Relaxed structures: amorphous SiO2/HfO2 with an oxide layer of 50% Li and 50% Y

Each slab has the added oxide between SiO2 below and HfO2 above. Learned potentials melted, quenched and relaxed it. DFT then relaxed only its middle, for up to 12 steps.

A slab (Hf24Li4O104Si24Y4), relaxed in r2SCAN:
160
Lattice="10.5 0 0 0 10.5 0 0 0 29" pbc="T T F"
O 4.485 0.013 5.103
O 4.401 7.62 5.166
O 4.502 2.638 5.65
O 2.312 8.982 5.743
Si 3.951 9.093 5.702
O 3.802 5.15 5.845
Si 5.057 1.201 6.1
O 6.688 1.162 6.265
Si 4.222 6.594 6.447
O 2.048 3.235 6.478
Si 3.596 3.694 6.494
O 0.42 6.954 6.88
Si 1.615 8.083 6.953
O 10.227 4.294 7.103
O 8.996 0.065 7.152
O 5.656 6.439 7.189
O 4.698 9.013 7.166
O 8.428 6.353 7.379
O 2.917 7.122 7.361
Si 7.608 0.792 7.581
O 4.47 0.941 7.617
Si 0.862 3.185 7.578
Si 9.959 5.845 7.619
O 0.477 1.61 7.761
O 0.916 9.347 7.753
Si 10.395 0.1 8.014
O 4.059 3.789 8.041
Si 6.963 6.134 8.081
Si 5.059 10.08 8.314
O 6.933 4.547 8.372
O 8.03 2.126 8.453
O 6.671 10.283 8.48
O 1.39 3.783 9.005
O 10.32 5.908 9.175
Si 7.239 3.255 9.277
O 6.921 7.029 9.409
O 5.786 2.612 9.627
Si 4.507 3.633 9.565
O 10.034 10.318 9.602
O 4.401 9.639 9.702
Si 0.931 5.038 9.982
O 5.016 4.978 10.39
O 8.179 3.683 10.506
O 2.01 6.081 10.582
O 3.401 3.312 10.763
O 8.533 8.485 10.842
Si 7.252 7.516 10.892
Si 9.916 9.323 10.885
O 0.709 8.355 11.022
Si 4.509 9.042 11.204
O 0.132 4.574 11.286
O 5.938 8.303 11.444
Si 9.435 3.497 11.512
O 10.097 2.091 11.552
Si 1.835 7.329 11.65
O 3.276 8.088 11.553
Si 4.3 4.346 11.769
O 7.537 6.292 11.924
O 9.822 10.226 12.245
O 4.497 10.312 12.216
O 5.306 3.27 12.47
O 3.863 5.402 12.842
Y 1.087 1.457 12.95
O 8.883 4.082 12.95
Li 6.378 0.358 13.172
Si 7.962 5.403 13.214
O 1.432 6.926 13.182
Li 5.37 6.393 13.502
Si 3.726 0.16 13.643
O 3.329 1.717 13.615
O 2.266 9.929 13.722
Si 9.401 10.19 13.838
O 6.625 4.871 13.919
O 1.296 3.253 13.97
Si 5.941 3.379 13.951
O 6.813 2.037 14.095
O 7.834 10.149 14.244
Li 3.027 6.132 14.265
O 8.826 6.215 14.269
O 9.937 8.729 14.272
Y 0.285 5.078 14.505
O 10.212 0.854 14.583
O 6.087 7.586 14.69
O 4.917 10.38 14.702
Hf 1.379 8.382 14.975
Hf 2.934 3.02 15.242
O 4.94 3.527 15.211
O 3.259 7.761 15.156
Y 8.068 8.007 15.284
O 2.317 4.93 15.557
Hf 6.967 1.101 15.927
Hf 4.895 8.633 15.867
O 0.523 6.801 16.016
O 2.168 1.493 16.321
O 7.454 3.132 16.517
O 10.358 4.091 16.513
O 6.69 9.564 16.642
O 0.819 9.294 16.677
O 5.424 1.543 17.13
O 3.628 9.813 17.139
O 8.472 0.756 17.184
Y 0.226 0.867 17.228
O 3.474 3.366 17.289
O 8.804 8.021 17.34
Hf 1.651 4.936 17.491
O 5.021 7.596 17.641
Hf 5.628 3.559 17.672
Hf 8.77 4.044 17.781
O 7.152 5.381 17.89
Hf 0.26 7.694 17.939
Hf 3.503 1.209 17.964
O 2.261 6.751 18
Hf 7.947 9.477 18.294
O 10.391 5.631 18.615
Hf 3.406 8.479 18.652
O 9.84 2.637 18.814
O 1.722 1.173 19.045
O 4.733 4.989 18.973
O 7.089 2.973 19.058
Hf 6.012 6.548 19.08
O 9.683 10.141 19.063
Li 8.438 1.548 19.223
O 1.497 8.719 19.241
O 1.842 3.938 19.253
O 4.532 2.428 19.513
O 3.947 10.322 19.593
O 7.102 8.308 19.663
O 9.77 7.641 19.956
Hf 0.752 2.486 20.31
O 4.292 7.584 20.253
Hf 3.499 4.173 20.474
Hf 6.168 2.43 20.844
Hf 0.415 5.995 20.771
Hf 0.282 9.415 20.786
O 6.99 0.375 20.927
O 6.876 6.091 20.864
O 2.445 5.746 21.072
Hf 3.349 0.654 21.307
O 10.497 0.911 21.45
O 0.038 4.079 21.353
Hf 8.211 7.698 21.388
O 2.596 2.583 21.479
O 8.018 2.786 21.645
O 5.23 4.207 21.581
O 2.063 9.71 21.61
O 0.977 7.62 21.858
Hf 3.068 7.778 21.862
O 9.153 9.377 22.006
O 5.065 1.397 22.131
O 9.274 6.12 22.095
Hf 6.104 9.962 22.544
Hf 8.787 1.035 22.565
Hf 5.872 5.92 22.604
O 4.185 9.511 22.562
O 6.67 7.99 22.715
Hf 8.911 4.162 22.779
O 4.118 6.651 23.106
O 7.257 4.921 23.578
O 7.344 0.343 23.735
O 9.509 2.507 23.684

A slab (Hf24Li4O104Si24Y4), relaxed in r2SCAN:
160
Lattice="10.5 0 0 0 10.5 0 0 0 28" pbc="T T F"
O 0.985 2.749 5.065
O 1.237 5.369 5.191
O 4.037 5.784 5.263
O 2.121 0.061 5.439
O 10.129 0.573 5.439
O 2.299 7.861 5.417
O 9.185 4.072 5.647
Si 2.515 6.272 5.739
O 8.583 8.67 5.744
Si 1.067 1.28 5.774
O 7.373 2.01 5.827
Si 0.334 4.105 5.762
O 6.572 4.59 5.75
O 6.233 7.219 5.81
Si 5.492 5.781 6.076
Si 7.741 3.559 6.278
Si 1.964 9.177 6.314
O 6.373 9.893 6.284
Si 7.108 8.425 6.443
Si 9.562 9.841 6.352
Si 7.122 0.737 6.842
O 0.416 9.106 6.864
O 1.441 1.63 7.343
O 8.574 0.166 7.369
O 0.587 4.054 7.363
O 2.531 6.176 7.357
O 5.068 5.57 7.637
O 2.905 9.26 7.64
O 7.752 3.458 7.934
O 3.155 3.699 7.907
O 7.347 8.009 8.002
O 6.284 1.317 8.098
Si 1.657 3.068 8.079
Si 3.575 5.255 8.191
Si 6.898 2.566 8.969
Si 2.763 8.465 8.999
Si 7.727 8.393 9.549
O 1.355 8.34 9.615
O 9.344 8.335 9.577
O 1.44 2.893 9.653
O 5.705 3.37 9.681
O 3.241 5.557 9.724
O 4.047 7.943 9.721
O 7.105 9.832 9.905
O 7.858 1.858 10.086
Si 0.051 7.832 10.528
O 0.106 6.261 10.747
Si 3.789 6.614 10.83
O 7.261 7.471 10.805
Si 7.069 0.637 10.885
O 5.536 1.153 11.056
Si 5.252 2.78 11.173
O 3.647 2.943 11.219
Si 2.043 3.032 11.17
O 5.201 6.015 11.289
O 1.581 4.405 11.837
O 1.313 1.789 11.934
O 2.849 7.158 11.949
O 0.075 8.63 11.893
O 9.433 4.296 12.028
Si 6.305 6.925 12.049
Si 0.213 5.267 12.078
O 7.822 0.325 12.244
Li 9.396 1.689 12.185
O 6.275 3.403 12.229
Li 7.527 9.015 12.432
O 5.646 8.138 12.873
O 7.26 6.15 13.09
Si 1.393 0.939 13.32
Hf 7.852 4.154 13.347
O 10.463 0.131 13.376
O 0.363 6.106 13.438
O 2.629 10.445 13.402
Si 10.316 8.979 13.471
Y 3.222 8.415 13.713
O 8.754 8.786 13.84
O 8.774 2.388 13.874
O 3.974 3.254 14.128
O 0.955 8.412 14.467
Y 7.878 0.404 14.607
O 1.206 1.942 14.592
O 5.753 1.311 14.722
Si 5.364 2.897 14.891
O 6.603 3.886 14.873
O 9.119 4.795 14.992
Y 7.309 7.391 15.144
Hf 9.951 2.972 15.463
Hf 0.289 6.145 15.489
O 6.489 9.379 15.463
O 1.111 4.25 15.552
Hf 2.718 2.944 15.691
Li 1.768 10.117 15.71
O 3.523 8.832 15.803
O 9.329 1.025 16.125
O 3.087 1.023 16.231
O 9.31 7.423 16.207
Hf 4.935 10.426 16.233
O 4.781 3.057 16.429
O 5.883 6.705 16.512
O 1.991 6.619 16.626
O 6.134 0.938 17.448
O 9.581 3.086 17.431
O 2.253 3.069 17.643
O 1.437 9.88 17.569
Hf 2.677 8.326 17.675
O 10.124 5.577 17.788
O 7.089 4.493 18.116
O 8.889 9.601 18.137
O 4.023 9.874 18.107
Hf 9.315 1.008 18.2
Hf 5.772 2.81 18.21
Hf 9.493 7.747 18.19
Hf 2.473 1.035 18.304
Hf 5.806 6.136 18.327
Y 2.42 5.163 18.404
O 4.534 4.575 18.463
Hf 8.941 4.387 18.735
O 3.987 7.134 18.846
O 7.731 7.004 18.932
O 0.873 7.527 18.948
O 0.597 1.583 18.986
O 4.193 1.906 19.044
O 7.786 2.17 19.003
Li 5.652 10.299 18.961
O 2.409 0.574 20.585
O 5.918 0.577 20.583
O 9.419 0.577 20.578
O 2.406 5.826 20.587
O 5.916 5.831 20.583
O 9.413 5.83 20.589
O 2.411 3.098 20.785
O 5.914 3.102 20.775
O 9.412 3.104 20.776
O 2.421 8.351 20.782
O 5.921 8.354 20.773
O 9.424 8.352 20.781
Hf 0.66 1.984 21.068
Hf 4.164 1.986 21.07
Hf 7.665 1.986 21.064
Hf 0.67 7.234 21.075
Hf 4.17 7.237 21.068
Hf 7.67 7.237 21.069
Hf 2.412 4.569 22.17
Hf 5.915 4.571 22.164
Hf 9.412 4.57 22.17
Hf 2.421 9.82 22.17
Hf 5.923 9.819 22.165
Hf 9.423 9.822 22.166
O 0.665 0.609 22.54
O 4.167 0.611 22.538
O 7.674 0.611 22.534
O 0.664 5.859 22.547
O 4.163 5.861 22.536
O 7.661 5.863 22.542
O 0.658 3.418 22.597
O 4.166 3.422 22.595
O 7.662 3.42 22.593
O 0.675 8.667 22.602
O 4.176 8.669 22.597
O 7.67 8.67 22.595

A slab (Hf24Li4O104Si24Y4), relaxed in r2SCAN:
160
Lattice="10.5 0 0 0 10.5 0 0 0 28" pbc="T T F"
O 5.09 1.649 5.083
O 2.459 2.173 5.098
O 3.092 10.142 5.065
O 7.808 2.2 5.348
O 2.63 7.328 5.372
Si 3.602 1.123 5.568
O 6.095 4.151 5.609
O 10.441 2.784 5.662
O 9.418 0.23 5.826
Si 6.279 2.517 5.799
O 2.141 4.635 5.756
O 0.182 6.115 5.818
Si 3.26 8.761 5.915
Si 1.507 3.139 5.995
Si 9.194 1.832 6.124
Si 1.749 6.162 6.148
O 4.846 8.746 6.139
O 8.343 5.433 6.255
O 9.32 8.074 6.382
Si 6.777 5.261 6.599
O 6.265 6.781 6.555
O 7.219 9.412 6.678
Si 9.443 6.507 6.754
Si 8.832 9.543 6.778
Si 6.088 8.315 7.045
O 3.617 1.126 7.199
O 6.202 2.205 7.398
O 2.619 8.9 7.393
O 1.699 2.822 7.59
O 8.988 1.961 7.749
O 1.749 6.509 7.756
O 6.53 4.688 8.099
Si 3.077 2.262 8.226
O 4.138 3.494 8.326
O 9.324 9.931 8.277
O 9.465 6.393 8.385
Si 5.746 3.326 8.476
Si 2.61 7.685 8.468
O 5.972 8.357 8.678
O 3.969 6.852 8.781
Si 8.796 0.84 8.908
O 7.271 0.64 9.473
Si 5.461 7.14 9.573
O 2.914 1.608 9.676
O 6.922 6.39 9.795
Si 8.591 6.435 9.828
O 2.023 8.201 9.886
O 6.12 2.935 9.984
O 9.654 1.354 10.166
O 8.959 7.975 10.321
Si 6.474 1.482 10.621
O 9.073 5.386 10.96
O 5.075 0.808 11.071
O 4.992 7.488 11.058
Si 3.458 1.177 11.162
Si 2.083 8.78 11.4
O 2.652 10.271 11.47
Li 10.271 3.864 11.591
Si 9.126 1.248 11.72
Si 9.418 8.628 11.696
O 7.534 1.731 11.838
O 0.555 8.681 11.977
O 8.975 10.145 11.998
O 3.084 2.238 12.273
O 3.825 5.384 12.44
Si 4.248 6.904 12.371
O 10.13 2.139 12.535
Li 2.032 5.264 12.473
O 2.875 7.821 12.459
Li 1.393 1.554 12.97
O 8.894 7.782 12.961
Li 4.209 3.524 13.133
O 0.402 4.981 13.207
Y 8.638 5.594 13.262
O 5.365 7.244 13.556
O 6.494 4.673 13.723
O 0.966 0.169 14.365
Si 5.854 5.932 14.517
Y 10.338 8.695 14.522
O 8.96 3.828 14.684
Y 6.574 8.838 15.002
O 4.771 2.941 15.107
Hf 0.296 4.443 15.123
O 7.221 6.635 15.102
O 8.566 9.777 15.101
O 1.521 2.714 15.169
Y 7.051 2.998 15.338
O 9.914 6.413 15.261
O 4.971 10.216 15.331
O 4.59 5.72 15.47
Si 1.083 1.181 15.57
Hf 3.505 2.971 16.505
O 2.345 0.877 16.613
O 2.065 4.966 16.568
O 0.054 8.875 16.627
O 10.391 1.214 16.706
O 5.169 8.057 16.712
O 7.464 1.162 16.797
O 7.206 4.668 16.796
Hf 8.677 6.173 16.911
O 2.621 8.197 16.918
Hf 3.947 9.887 16.921
O 9.962 4.454 17.124
Hf 3.74 6.444 17.145
O 7.864 8.235 17.057
Hf 8.897 10.104 17.135
O 4.567 1.579 17.544
O 4.37 4.312 17.731
O 10.273 6.67 18.24
Hf 0.989 4.901 18.333
Hf 1.024 8.289 18.294
Hf 6.296 1.129 18.437
Hf 6.33 8.157 18.427
Hf 1.125 1.004 18.466
Hf 6.172 4.744 18.503
O 5.149 9.834 18.531
O 1.826 2.963 18.684
O 5.05 6.541 18.678
O 7.568 6.342 18.841
O 2.281 6.463 18.842
O 10.272 10.053 18.755
O 2.369 9.998 18.864
O 7.606 10.008 18.889
O 7.089 2.954 18.96
O 1.083 1.22 20.545
O 1.079 4.715 20.546
O 1.081 8.217 20.547
O 6.333 1.215 20.557
O 6.328 4.71 20.559
O 6.33 8.206 20.559
O 3.612 1.214 20.741
O 3.608 4.719 20.744
O 3.61 8.217 20.743
O 8.861 1.213 20.751
O 8.855 4.71 20.759
O 8.858 8.212 20.754
Hf 2.495 2.966 21.025
Hf 7.744 2.96 21.046
Hf 2.494 6.467 21.027
Hf 7.744 6.461 21.045
Hf 2.495 9.967 21.027
Hf 7.747 9.962 21.041
Hf 5.079 1.213 22.138
Hf 10.336 1.214 22.136
Hf 5.077 4.714 22.14
Hf 10.336 4.711 22.138
Hf 5.077 8.213 22.14
Hf 10.334 8.213 22.137
O 1.131 2.966 22.503
O 6.374 2.96 22.518
O 1.13 6.464 22.504
O 6.375 6.459 22.518
O 1.129 9.969 22.502
O 6.373 9.963 22.509
O 3.932 2.966 22.554
O 9.189 2.96 22.571
O 3.932 6.467 22.559
O 9.19 6.464 22.567
O 3.931 9.965 22.562
O 9.188 9.964 22.567

A slab (Hf24Li4O104Si24Y4), relaxed in r2SCAN:
160
Lattice="10.5 0 0 0 10.5 0 0 0 28" pbc="T T F"
O 4.387 8.602 5.019
O 2.157 7.042 5.159
O 7.006 9.18 5.185
O 1.742 9.541 5.238
O 4.971 0.527 5.43
O 9.665 8.575 5.447
Si 2.89 8.423 5.595
Si 5.517 9.542 5.736
O 10.315 5.756 5.839
O 5.868 2.868 5.874
O 2.182 4.626 5.899
O 7.888 6.806 5.943
O 10.125 0.453 5.967
O 8.047 4.34 6.044
Si 8.16 8.385 6.018
Si 1.388 6 6.137
Si 0.329 9.527 6.057
O 3.144 2.26 6.182
Si 4.702 1.822 6.341
O 0.4 2.81 6.358
Si 8.85 5.644 6.508
Si 1.938 3.24 6.662
Si 7.188 3.207 6.766
Si 9.874 1.693 6.939
O 8.286 2.009 6.921
O 3.113 8.473 7.212
O 5.635 9.435 7.349
O 8.072 8.752 7.612
O 0.643 9.047 7.595
O 1.496 6.551 7.668
O 4.987 1.571 7.933
O 8.966 5.626 8.131
Si 1.843 8.073 8.136
O 1.97 3.516 8.247
O 6.578 3.609 8.235
O 10.328 1.296 8.424
Si 6.776 9.222 8.476
Si 5.536 2.645 9.038
Li 4.002 8.753 9.337
O 5.859 8.257 9.464
O 7.317 10.366 9.489
O 4.181 3.235 9.647
O 2.304 8.127 9.628
Si 2.565 3.227 9.702
Si 8.961 6.098 9.679
Si 0.373 1.074 9.921
O 10.052 7.305 9.99
O 1.862 1.799 10.124
O 7.469 6.511 10.086
O 6.323 2.052 10.289
O 0.187 10.013 10.309
O 4.768 6.085 10.446
Li 1.455 6.675 10.513
O 2.392 4.586 10.605
O 9.3 4.797 10.607
Si 6.064 7.081 10.629
Si 6.802 0.619 10.849
O 9.904 1.939 10.863
Si 10.166 8.642 11.062
Si 3.63 5.377 11.415
O 5.616 10.381 11.615
O 8.791 8.69 11.833
O 7.808 1.053 12.073
Si 8.743 4.638 12.135
O 2.738 6.556 12.074
O 6.08 7.646 12.134
O 0.872 8.237 12.07
Si 9.303 1.678 12.326
O 7.162 4.824 12.281
O 4.303 4.442 12.495
O 9.156 3.214 12.925
Si 2.165 7.818 12.95
O 3.314 8.95 13.027
O 9.546 5.675 13.066
O 10.194 0.795 13.274
Li 6.262 1.585 13.309
Hf 5.214 9.292 13.277
Y 8.306 7.53 13.703
Hf 5.798 4.735 13.817
O 1.717 7.397 14.414
O 5.592 0.324 14.499
O 6.137 2.997 14.485
O 6.26 8.241 14.645
O 8.849 9.251 14.818
Y 9.918 4.572 14.976
O 7.164 5.77 14.955
Hf 10.267 0.055 15.146
O 4.53 5.74 15.147
O 1.524 1.144 15.435
O 9.588 6.572 15.51
Li 7.101 9.734 15.543
O 1.493 4.304 15.619
O 9.097 1.406 15.939
Y 2.509 6.243 15.966
Hf 5.939 6.89 16.131
Y 5.672 1.813 16.2
Hf 1.831 2.501 16.723
O 4.168 7.999 16.671
O 0.141 9.244 16.874
O 3.833 2.973 16.998
O 10.271 3.221 17.148
O 7.561 2.953 17.237
Hf 9.562 7.45 17.229
O 7.501 8.015 17.166
O 6.557 0.177 17.262
Si 8.98 2.108 17.444
O 0.735 6.289 17.663
O 5.833 5.473 17.751
O 1.452 1.154 18.186
O 8.841 5.766 18.334
O 3.32 6.139 18.291
O 9.086 0.78 18.427
Hf 4.005 4.312 18.56
Hf 7.317 4.445 18.645
Hf 3.78 8.032 18.554
Hf 7.342 9.523 18.565
Hf 0.158 4.678 18.676
Hf 0.422 10.124 18.675
O 2.02 3.742 18.919
O 9.207 8.674 19.1
O 2.01 8.76 19.102
O 5.63 3.332 19.211
O 9.071 3.346 19.21
O 5.631 8.545 19.165
O 0.33 4.621 20.784
O 3.83 4.622 20.785
O 7.332 4.618 20.785
O 0.338 9.872 20.78
O 3.837 9.867 20.781
O 7.332 9.87 20.783
O 0.331 2.096 20.978
O 3.833 2.094 20.971
O 7.329 2.093 20.976
O 0.328 7.344 20.979
O 3.831 7.342 20.981
O 7.335 7.34 20.973
Hf 2.082 3.211 21.264
Hf 5.58 3.213 21.266
Hf 9.079 3.211 21.266
Hf 2.08 8.458 21.264
Hf 5.584 8.459 21.265
Hf 9.081 8.46 21.264
Hf 0.333 0.623 22.364
Hf 3.834 0.623 22.362
Hf 7.33 0.625 22.367
Hf 0.326 5.873 22.369
Hf 3.828 5.872 22.371
Hf 7.332 5.874 22.368
O 2.079 4.577 22.74
O 5.578 4.58 22.741
O 9.079 4.581 22.74
O 2.086 9.827 22.735
O 5.585 9.83 22.737
O 9.085 9.834 22.732
O 2.085 1.769 22.788
O 5.579 1.774 22.794
O 9.079 1.773 22.793
O 2.075 7.019 22.794
O 5.584 7.022 22.792
O 9.077 7.025 22.799

A slab (Hf24Li4O104Si24Y4), relaxed in r2SCAN:
160
Lattice="10.5 0 0 0 10.5 0 0 0 28" pbc="T T F"
O 2.104 0.169 5.218
O 1.002 2.716 5.156
O 2.278 7.878 5.177
O 9.487 4.816 5.273
O 1.642 5.239 5.284
O 3.65 2.209 5.421
O 10.461 9.365 5.48
Si 0.465 4.179 5.698
Si 2.14 1.703 5.77
Si 1.547 9.244 5.759
O 7.857 9.764 5.826
O 6.905 5.936 5.921
O 4.192 6.049 5.863
Si 2.596 6.413 5.882
O 9.032 7.354 5.864
O 5.622 3.816 6.02
Si 8.516 5.862 6.134
O 6.033 1.217 6.192
Si 9.152 8.893 6.292
Si 4.952 2.414 6.368
Si 5.515 5.344 6.535
Si 6.982 0.121 6.895
O 0.287 3.91 7.288
O 2.01 1.713 7.407
O 2.138 6.531 7.437
O 1.738 9.137 7.363
O 8.753 5.523 7.698
O 6.092 9.52 7.725
O 8.085 0.843 7.878
O 4.447 2.524 7.919
O 9.304 9.105 7.927
O 5.449 5.414 8.171
O 3.814 0.083 8.286
Si 2.284 7.912 8.26
Si 3.244 1.565 8.449
Si 9.769 4.477 8.388
O 3.886 8.082 8.508
Si 4.805 9.402 8.696
Si 8.887 10.31 8.925
Li 5.829 3.835 9.135
O 8.965 3.416 9.248
O 0.154 5.371 9.392
Li 4.903 6.411 9.588
O 1.436 7.77 9.614
O 10.123 0.55 9.661
O 2.761 1.885 9.909
O 8.024 9.636 10.14
Si 1.076 6.325 10.248
O 5.119 9.427 10.27
O 2.474 5.547 10.476
O 6.88 3.306 10.751
Si 8.469 3.452 10.799
Si 10.262 0.989 11.234
O 9.318 2.271 11.496
O 3.74 3.398 11.467
O 4.855 5.74 11.515
Si 2.848 1.859 11.583
O 8.808 4.824 11.646
Si 3.467 5.002 11.605
O 0.345 6.589 11.649
O 1.299 1.127 11.665
Si 8.031 9.569 11.785
Si 5.013 10.005 11.797
O 4.151 0.879 11.86
O 6.576 10.209 12.205
O 9.482 10.365 12.172
O 0.576 4.061 12.511
Si 10.094 5.386 12.47
Y 5.862 3.588 12.658
O 8.284 8.274 12.68
O 4.236 8.9 12.704
O 2.816 5.043 13.165
Li 5.373 6.702 13.196
O 2.544 2.366 13.285
Si 1.763 3.747 13.554
O 6.913 2.093 13.689
O 6.419 5.248 13.76
O 9.935 6.079 13.902
Y 9.922 8.731 14.097
O 1.907 8.443 14.168
Si 3.519 8.883 14.228
O 4.208 7.499 14.843
O 3.901 10.316 14.892
Li 2.907 1.482 15.022
O 1.387 4.024 15.068
Y 7.965 5.673 15.072
Y 2.223 6.29 15.054
O 9.321 0.248 15.245
Hf 7.989 1.82 15.21
O 8.971 3.583 15.176
O 8.982 7.681 15.708
O 6.496 1.428 16.553
O 3.619 1.854 16.719
Hf 10.423 3.766 16.7
O 3.453 5.707 16.68
O 6.364 6.024 16.671
O 0.952 1.919 16.759
O 0.873 5.768 16.793
Hf 4.578 0.145 16.936
O 3.379 8.892 16.895
O 5.984 8.976 16.853
O 0.526 8.994 16.98
Hf 4.686 7.264 17.082
Hf 10.161 0.384 17.203
O 8.933 5.225 17.301
O 8.975 2.265 17.36
Hf 9.981 7.174 17.375
O 8.496 10.447 18.246
Hf 2.388 2.069 18.344
Hf 7.268 1.845 18.383
Hf 2.315 5.432 18.439
Hf 7.246 5.607 18.387
Hf 2.12 8.971 18.46
Hf 7.139 8.994 18.462
O 3.32 0.203 18.607
O 8.437 7.422 18.581
O 6.57 3.714 18.746
O 0.746 3.807 18.653
O 3.324 3.775 18.732
O 3.323 7.222 18.714
O 0.791 0.278 18.895
O 5.97 0.265 18.867
O 5.922 7.224 18.894
O 0.783 7.27 18.953
O 7.177 2.001 20.54
O 7.18 5.508 20.543
O 7.178 9 20.547
O 1.93 2.005 20.552
O 1.933 5.503 20.559
O 1.93 8.998 20.552
O 4.65 1.994 20.74
O 9.905 2.004 20.742
O 4.655 5.497 20.749
O 9.906 5.5 20.746
O 4.654 8.994 20.746
O 9.905 9.002 20.74
Hf 5.767 0.246 21.029
Hf 0.521 0.251 21.032
Hf 5.766 3.746 21.024
Hf 0.523 3.752 21.041
Hf 5.772 7.247 21.034
Hf 0.524 7.251 21.037
Hf 3.186 1.993 22.137
Hf 8.433 2.001 22.126
Hf 3.189 5.494 22.142
Hf 8.433 5.5 22.129
Hf 3.186 8.993 22.137
Hf 8.436 9.001 22.129
O 1.894 0.25 22.503
O 7.142 0.257 22.498
O 1.894 3.746 22.515
O 7.141 3.753 22.491
O 1.894 7.253 22.514
O 7.143 7.252 22.508
O 4.337 0.243 22.562
O 9.583 0.251 22.555
O 4.337 3.74 22.559
O 9.581 3.749 22.561
O 4.337 7.243 22.564
O 9.583 7.253 22.555

A slab (Hf24Li4O104Si24Y4), relaxed in r2SCAN:
160
Lattice="10.5 0 0 0 10.5 0 0 0 28" pbc="T T F"
O 3.56 4.599 5.009
O 1.228 3.155 5.212
O 5.62 2.829 5.335
O 6.222 5.467 5.263
O 1.014 5.761 5.362
O 0.452 0.403 5.606
O 6.392 0.08 5.72
Si 5.069 4.354 5.655
Si 2.032 4.522 5.661
O 8.871 6.285 5.677
O 6.923 8.059 5.784
O 0.21 8.219 5.867
Si 7.275 6.494 6.018
Si 0.953 1.858 6.173
Si 10.4 6.647 6.163
Si 6.131 1.59 6.287
Si 10.399 9.663 6.539
Si 7.186 9.444 6.599
O 8.786 9.761 6.709
O 2.431 1.623 6.782
O 7.603 1.926 6.846
O 10.278 2.245 7.227
O 4.848 4.446 7.262
O 2.263 4.556 7.273
O 5.017 1.381 7.441
O 8.531 4.134 7.602
O 7.056 6.276 7.609
Si 8.781 2.547 7.734
O 0.083 6.417 7.773
Si 3.51 1.493 7.974
O 0.661 9.747 7.985
O 6.623 9.384 8.134
Si 3.548 4.322 8.231
Si 7.683 5.137 8.54
O 3.064 0.186 8.784
O 3.448 2.837 8.879
O 8.766 2.043 9.27
Si 1.553 10.232 9.261
Si 10.264 6.35 9.371
O 3.532 5.315 9.466
O 8.867 5.602 9.54
O 6.554 4.673 9.597
O 4.815 8.021 9.638
Si 6.212 8.925 9.618
O 8.96 10 9.909
O 0.636 0.916 9.958
O 0.958 5.534 10.07
O 7.423 7.919 10.067
Si 9.513 0.965 10.22
O 10.059 7.715 10.225
O 1.941 9.111 10.369
Si 2.418 5.257 10.67
Si 8.761 8.584 10.697
O 6.093 10.056 10.752
Si 4.406 7.334 11.042
Si 6.305 4.965 11.188
O 2.988 6.597 11.426
O 5.621 6.43 11.541
O 2.372 3.936 11.551
O 9.095 1.329 11.745
O 5.342 3.87 11.736
Si 2.617 9.411 11.838
O 2.97 0.425 11.979
O 7.678 5.085 12.04
O 4.136 8.577 12.139
Y 4.07 2.266 12.152
O 8.597 8.86 12.278
O 1.75 8.575 12.912
Y 6.435 9.889 12.856
Li 10.386 8.835 13.075
O 5.902 1.42 13.194
Si 9.166 1.745 13.301
Si 8.391 4.656 13.409
O 9.928 5.096 13.392
Y 1.213 3.829 13.472
O 8.151 3.01 13.57
O 0.131 2 13.772
O 3.066 2.64 13.998
O 3.322 5.436 14.001
Hf 3.125 7.394 14.019
O 8.358 0.59 14.254
Li 5.706 5.574 14.284
O 5.13 7.528 14.565
O 7.733 5.33 14.735
Li 9.644 6.453 14.823
O 10.318 9.351 14.926
Hf 6.513 1.992 15.085
O 5.513 3.698 15.184
O 3.059 9.309 15.234
O 5.607 10.341 15.166
O 1.54 7.131 15.275
Si 8.96 10.036 15.449
Hf 3.497 3.888 15.452
O 7.845 8.879 15.546
O 1.444 4.299 15.613
Hf 6.005 8.371 16.094
Hf 1.369 8.957 16.196
O 8.064 2.753 16.281
Hf 3.985 0.332 16.459
O 9.723 5.972 16.641
O 3.529 5.581 16.748
O 9.294 0.305 16.812
O 3.058 2.29 16.808
Hf 8.031 4.8 16.792
O 5.614 1.596 16.933
Hf 1.201 5.743 16.959
O 6.456 6.598 17.037
O 4.787 9.236 17.484
O 2.26 10.27 17.476
O 1.558 7.705 17.811
Hf 9.181 1.946 18.046
Hf 4.93 5.607 18.093
O 9.208 3.893 18.16
O 6.549 4.274 18.154
O 1.418 4.497 18.532
Hf 5.749 2.492 18.746
Hf 2.407 2.746 18.69
O 4.177 3.877 18.869
Y 3.109 8.841 18.942
O 0.543 1.811 19.061
O 7.592 1.584 19.181
O 4.058 1.346 19.26
O 4.146 6.901 19.3
Li 10.274 4.063 19.567
O 2.389 2.787 20.905
O 5.892 2.791 20.902
O 9.383 2.794 20.907
O 2.405 8.037 20.898
O 5.899 8.04 20.898
O 9.391 8.041 20.905
O 2.394 0.261 21.094
O 5.898 0.265 21.093
O 9.396 0.264 21.097
O 2.398 5.509 21.098
O 5.898 5.512 21.101
O 9.398 5.515 21.108
Hf 0.645 1.377 21.388
Hf 4.146 1.379 21.383
Hf 7.646 1.383 21.386
Hf 0.65 6.625 21.388
Hf 4.149 6.628 21.385
Hf 7.646 6.631 21.39
Hf 2.396 4.041 22.491
Hf 5.894 4.041 22.491
Hf 9.393 4.042 22.495
Hf 2.4 9.29 22.483
Hf 5.899 9.293 22.483
Hf 9.397 9.294 22.488
O 0.639 2.745 22.861
O 4.145 2.748 22.858
O 7.639 2.749 22.863
O 0.649 5.187 22.92
O 4.144 5.191 22.916
O 7.644 5.192 22.92
O 0.655 7.996 22.855
O 4.153 7.998 22.856
O 7.643 8 22.863
O 0.647 10.436 22.914
O 4.147 10.44 22.908
O 7.649 10.443 22.911
